Relaxed structures from a DFT study of (benzene)(1,3-cyclohexadiene)ruthenium adsorbed on amorphous SiO2 with 4.1 OH per nm²

They can include metastable forms and reference structures, such as a clean host or a free molecule. Learned potentials proposed many of the starting structures, and made any amorphous part.

A slab (C12H26O60RuSi29), relaxed in r2SCAN+rVV10 with the first 34 atoms held:
128
Lattice="12.0481 0 0 -0.1842 12.0409 0 0 0 32" pbc="T T F"
H 6.495 8.504 5
H 1.397 2.37 5.221
H 5.891 4.253 5.189
H 11.44 11.547 5.236
O 0.269 11.591 5.618
O 0.771 2.226 5.933
O 8.161 3.645 6.092
H 10.633 4.226 6.212
Si 6.606 3.958 6.436
Si 6.571 8.685 6.449
Si 0.771 0.764 6.654
O 7.192 10.182 6.744
H 2.94 4.14 6.884
Si 9.444 3.98 7.027
O 5.941 2.668 7.147
O 7.549 7.546 7.092
O 5.076 8.57 7.086
O 2.237 0.405 7.21
O 6.488 5.182 7.481
O 9.145 0.083 7.704
O 11.695 0.874 7.784
O 9.067 5.368 7.81
O 3.884 10.753 7.875
O 9.703 2.679 7.951
Si 7.654 6.183 7.968
Si 7.948 10.878 8
Si 3.326 0.06 8.346
Si 10.2 1.178 8.301
Si 4.285 9.267 8.312
O 8.806 9.659 8.647
O 2.967 8.441 8.835
O 6.863 11.426 9.101
O 5.329 9.28 9.562
O 2.308 11.819 9.685
Si 3.015 4.286 8.326
O 3.004 5.882 8.46
O 4.472 1.163 8.66
Si 5.368 2.513 8.669
O 4.384 3.744 8.99
O 1.802 3.563 9.128
O 7.318 6.415 9.536
Si 2.846 7.019 9.563
O 6.531 2.616 9.808
O 10.351 1.096 9.904
Si 9.193 9.467 10.216
O 1.391 6.804 10.252
O 10.68 9.983 10.508
Si 1.296 3.303 10.645
O 11.727 3.278 10.551
O 4.128 7.024 10.571
O 8.997 7.953 10.713
Si 7.104 11.487 10.706
O 9.039 3.176 10.784
Si 10.45 2.362 10.92
Si 4.96 8.393 10.907
O 7.962 0.857 11.049
Si 7.605 2.431 11.016
Si 7.655 7.073 10.967
Si 2.003 0.271 11.142
O 8.17 10.352 11.1
O 1.935 1.907 11.211
O 0.333 11.762 11.391
O 6.402 7.983 11.493
O 1.709 4.583 11.589
Si 1.175 6.124 11.711
O 5.859 11.321 11.727
O 3.97 9.25 11.848
Si 11.403 10.567 11.83
O 7.946 6.038 12.167
O 11.725 6.12 12.336
O 2.762 11.614 12.268
O 10.73 1.832 12.413
O 0.185 9.306 12.415
O 7.112 2.762 12.521
O 1.965 7.177 12.683
O 10.32 11.229 12.861
Si 3.369 10.267 12.953
Si 1.165 8.436 13.374
Si 5.952 11.274 13.378
Si 10.3 0.697 13.487
H 8.019 10.413 13.518
H 0.823 3 13.631
Si 8.271 6.427 13.725
O 9.74 7.139 13.744
O 8.758 1.006 13.843
Si 11.227 6.541 13.849
Si 7.366 1.87 13.883
O 2.281 9.484 13.879
O 7.13 10.257 13.86
O 4.568 10.675 13.939
O 6.231 0.723 13.956
H 7.052 8.295 14.14
C 1.639 3.001 14.341
H 1.929 5.159 14.325
O 7.149 7.363 14.386
O 0.193 7.686 14.442
H 1.625 0.851 14.64
O 8.39 5.068 14.615
C 2.264 4.212 14.728
O 11.266 0.714 14.772
O 11.137 5.229 14.794
C 2.111 1.782 14.9
H 9.307 4.885 14.889
H 7.527 3.708 15.079
O 7.229 2.782 15.187
H 11.499 1.515 15.264
H 11.852 4.838 15.339
C 3.316 4.218 15.67
C 3.172 1.777 15.826
H 3.758 5.156 15.979
H 3.505 0.842 16.257
C 3.742 2.999 16.251
H 10.187 2.701 16.533
Ru 1.54 3.165 16.552
H 4.527 3.001 16.995
H 10.316 4.952 17.117
H 11.9 1.012 17.377
C 10.663 2.838 17.51
H 0.592 5.69 17.542
C 11.981 2.083 17.553
C 0.345 4.636 17.659
C 10.905 4.323 17.784
H 9.962 2.41 18.238
C 0.957 2.477 18.476
C 1.216 3.877 18.511
H 10.586 4.579 18.801
H 1.586 1.77 19.005
H 2.039 4.293 19.08

A slab (C12H26O60RuSi29), relaxed in r2SCAN+rVV10 with the first 34 atoms held:
128
Lattice="12.0481 0 0 -0.1842 12.0409 0 0 0 32" pbc="T T F"
H 6.495 8.504 5
H 1.397 2.37 5.221
H 5.891 4.253 5.189
H 11.44 11.547 5.236
O 0.269 11.591 5.618
O 0.771 2.226 5.933
O 8.161 3.645 6.092
H 10.633 4.226 6.212
Si 6.606 3.958 6.436
Si 6.571 8.685 6.449
Si 0.771 0.764 6.654
O 7.192 10.182 6.744
H 2.94 4.14 6.884
Si 9.444 3.98 7.027
O 5.941 2.668 7.147
O 7.549 7.546 7.092
O 5.076 8.57 7.086
O 2.237 0.405 7.21
O 6.488 5.182 7.481
O 9.145 0.083 7.704
O 11.695 0.874 7.784
O 9.067 5.368 7.81
O 3.884 10.753 7.875
O 9.703 2.679 7.951
Si 7.654 6.183 7.968
Si 7.948 10.878 8
Si 3.326 0.06 8.346
Si 10.2 1.178 8.301
Si 4.285 9.267 8.312
O 8.806 9.659 8.647
O 2.967 8.441 8.835
O 6.863 11.426 9.101
O 5.329 9.28 9.562
O 2.308 11.819 9.685
Si 3.017 4.3 8.329
O 3.023 5.896 8.461
O 4.473 1.163 8.66
Si 5.367 2.514 8.67
O 4.382 3.744 8.99
O 1.8 3.612 9.152
O 7.326 6.419 9.538
Si 2.851 7.022 9.576
O 6.531 2.623 9.81
O 10.358 1.101 9.903
Si 9.203 9.471 10.21
O 1.408 6.779 10.283
O 10.695 9.993 10.465
O 11.729 3.291 10.558
O 4.13 7.035 10.587
Si 1.297 3.323 10.666
O 9.008 7.958 10.716
Si 7.114 11.489 10.704
O 9.046 3.181 10.78
Si 10.457 2.366 10.921
Si 4.965 8.405 10.914
O 7.971 0.861 11.034
Si 7.613 2.433 11.009
Si 7.664 7.081 10.967
Si 2.012 0.29 11.138
O 8.183 10.355 11.096
O 1.952 1.924 11.197
O 0.336 11.796 11.375
O 6.41 7.988 11.494
O 1.704 4.575 11.652
O 5.877 11.32 11.732
Si 1.189 6.125 11.758
Si 11.42 10.581 11.783
O 3.979 9.268 11.854
O 7.96 6.045 12.169
O 0.235 9.327 12.33
O 2.782 11.645 12.259
O 10.737 1.829 12.41
O 11.738 6.136 12.393
O 7.132 2.759 12.521
O 1.971 7.204 12.707
O 10.319 11.207 12.814
Si 3.385 10.302 12.952
Si 1.181 8.494 13.346
Si 5.973 11.271 13.384
Si 10.322 0.669 13.462
H 2.986 2.53 13.46
H 8.035 10.402 13.53
Si 8.282 6.432 13.726
O 8.773 0.964 13.816
O 9.733 7.174 13.766
Si 7.403 1.852 13.872
Si 11.238 6.632 13.88
O 2.29 9.53 13.873
O 7.143 10.246 13.864
O 4.585 10.687 13.942
O 6.254 0.722 13.956
H 0.649 3.383 14.069
H 7.039 8.275 14.168
H 3.553 6.341 14.258
O 7.139 7.337 14.391
O 0.171 7.82 14.424
C 2.572 2.392 14.451
O 8.437 5.061 14.599
O 11.262 0.673 14.759
C 1.287 2.9 14.805
H 5.448 4.819 14.825
O 11.22 5.398 14.943
H 11.765 1.459 15.015
H 9.325 4.938 14.971
H 7.614 3.686 15.061
O 7.288 2.771 15.177
C 3.601 5.88 15.235
H 0.019 5.05 15.261
H 4.337 1.617 15.38
C 3.286 1.83 15.553
C 4.691 5.04 15.565
Ru 2.794 3.906 15.925
H 1.779 6.816 15.975
H 2.185 11.981 15.988
C 0.974 2.782 16.216
C 2.601 6.149 16.204
C 2.578 0.887 16.505
H 0.085 3.311 16.56
C 4.742 4.412 16.829
H 0.448 0.809 16.97
C 1.28 1.522 17.011
H 5.535 3.703 17.031
H 3.24 0.64 17.336
C 2.653 5.508 17.462
C 3.724 4.637 17.791
H 1.383 1.81 18.06
H 1.851 5.659 18.172
H 3.755 4.14 18.75

A slab (C12H26O60RuSi29), relaxed in r2SCAN+rVV10 with the first 34 atoms held:
128
Lattice="12.0481 0 0 -0.1842 12.0409 0 0 0 32" pbc="T T F"
H 6.495 8.504 5
H 1.397 2.37 5.221
H 5.891 4.253 5.189
H 11.44 11.547 5.236
O 0.269 11.591 5.618
O 0.771 2.226 5.933
O 8.161 3.645 6.092
H 10.633 4.226 6.212
Si 6.606 3.958 6.436
Si 6.571 8.685 6.449
Si 0.771 0.764 6.654
O 7.192 10.182 6.744
H 2.94 4.14 6.884
Si 9.444 3.98 7.027
O 5.941 2.668 7.147
O 7.549 7.546 7.092
O 5.076 8.57 7.086
O 2.237 0.405 7.21
O 6.488 5.182 7.481
O 9.145 0.083 7.704
O 11.695 0.874 7.784
O 9.067 5.368 7.81
O 3.884 10.753 7.875
O 9.703 2.679 7.951
Si 7.654 6.183 7.968
Si 7.948 10.878 8
Si 3.326 0.06 8.346
Si 10.2 1.178 8.301
Si 4.285 9.267 8.312
O 8.806 9.659 8.647
O 2.967 8.441 8.835
O 6.863 11.426 9.101
O 5.329 9.28 9.562
O 2.308 11.819 9.685
Si 3.015 4.288 8.328
O 2.997 5.883 8.468
O 4.471 1.164 8.66
Si 5.369 2.513 8.671
O 4.386 3.746 8.989
O 1.804 3.566 9.133
O 7.32 6.415 9.536
Si 2.844 7.021 9.57
O 6.531 2.616 9.812
O 10.354 1.095 9.903
Si 9.197 9.466 10.213
O 1.392 6.808 10.269
O 10.687 9.983 10.494
O 11.728 3.278 10.555
O 4.128 7.027 10.575
Si 1.297 3.305 10.65
O 9.001 7.953 10.711
Si 7.108 11.487 10.706
O 9.043 3.175 10.784
Si 10.453 2.358 10.924
Si 4.962 8.396 10.908
O 7.967 0.856 11.047
Si 7.609 2.429 11.017
Si 7.657 7.076 10.966
Si 2.007 0.276 11.142
O 8.174 10.351 11.098
O 1.939 1.91 11.214
O 0.337 11.768 11.39
O 6.405 7.987 11.49
O 1.706 4.583 11.6
Si 1.176 6.126 11.728
O 5.865 11.322 11.729
Si 11.409 10.567 11.816
O 3.974 9.253 11.851
O 7.944 6.044 12.17
O 2.772 11.622 12.265
O 10.736 1.826 12.415
O 11.728 6.117 12.365
O 0.2 9.307 12.391
O 7.126 2.759 12.525
O 1.967 7.179 12.7
O 10.317 11.219 12.842
Si 3.376 10.275 12.953
Si 1.17 8.451 13.371
Si 5.961 11.277 13.38
Si 10.316 0.682 13.487
H 8.028 10.417 13.521
H 0.836 2.942 13.636
Si 8.257 6.45 13.727
O 9.726 7.168 13.745
O 8.775 0.998 13.852
Si 7.386 1.867 13.888
Si 11.214 6.58 13.86
O 2.284 9.499 13.877
O 7.138 10.258 13.859
O 4.575 10.681 13.94
O 6.247 0.724 13.961
H 7.049 8.328 14.134
H 1.862 5.125 14.35
C 1.637 2.958 14.365
O 7.134 7.392 14.373
O 0.182 7.726 14.441
H 1.709 0.788 14.563
O 8.37 5.097 14.627
O 11.297 0.669 14.755
C 2.191 4.188 14.783
C 2.13 1.727 14.89
H 9.276 4.935 14.943
O 11.111 5.306 14.86
H 7.529 3.715 15.075
O 7.257 2.782 15.19
H 11.875 4.84 15.244
H 11.536 1.444 15.293
C 3.161 4.209 15.81
C 3.137 1.754 15.87
H 10.572 3.147 16.224
H 3.551 5.152 16.171
H 3.489 0.828 16.304
C 3.635 2.99 16.351
Ru 1.421 3.024 16.565
C 11.307 2.885 16.987
H 4.371 3.001 17.143
H 10.489 0.896 17.231
H 11.654 5.039 17.499
C 11.924 4 17.653
C 10.919 1.688 17.846
H 0.467 0.258 18.16
H 10.13 1.999 18.543
C 0.916 3.62 18.549
C 0.098 1.185 18.606
C 1.201 2.219 18.556
H 2.126 1.925 19.048
H 1.521 4.359 19.063
H 11.898 0.95 19.649

The free adsorbate (C12H14Ru), relaxed in r2SCAN+rVV10:
27
C12H14Ru
Ru 0.466 -0.062 -0.061
C 2.616 -0.288 -0.527
C 2.205 0.981 -1.01
C 1.079 1.077 -1.858
C 0.378 -0.083 -2.273
C 0.83 -1.351 -1.818
C 1.959 -1.462 -0.977
H 3.453 -0.363 0.155
H 2.705 1.879 -0.672
H 0.719 2.054 -2.156
H -0.491 -0.004 -2.91
H 0.277 -2.242 -2.088
H 2.27 -2.434 -0.616
C -2.445 -0.456 0.814
C -2.241 1.064 0.822
C -0.768 1.395 0.944
C 0.052 0.693 1.886
C -0.135 -0.718 1.872
C -1.109 -1.164 0.92
H -3.099 -0.769 1.639
H -2.943 -0.771 -0.107
H -2.63 1.507 -0.098
H -2.798 1.531 1.646
H -0.521 2.444 0.789
H 0.829 1.16 2.481
H 0.49 -1.382 2.458
H -1.146 -2.237 0.743
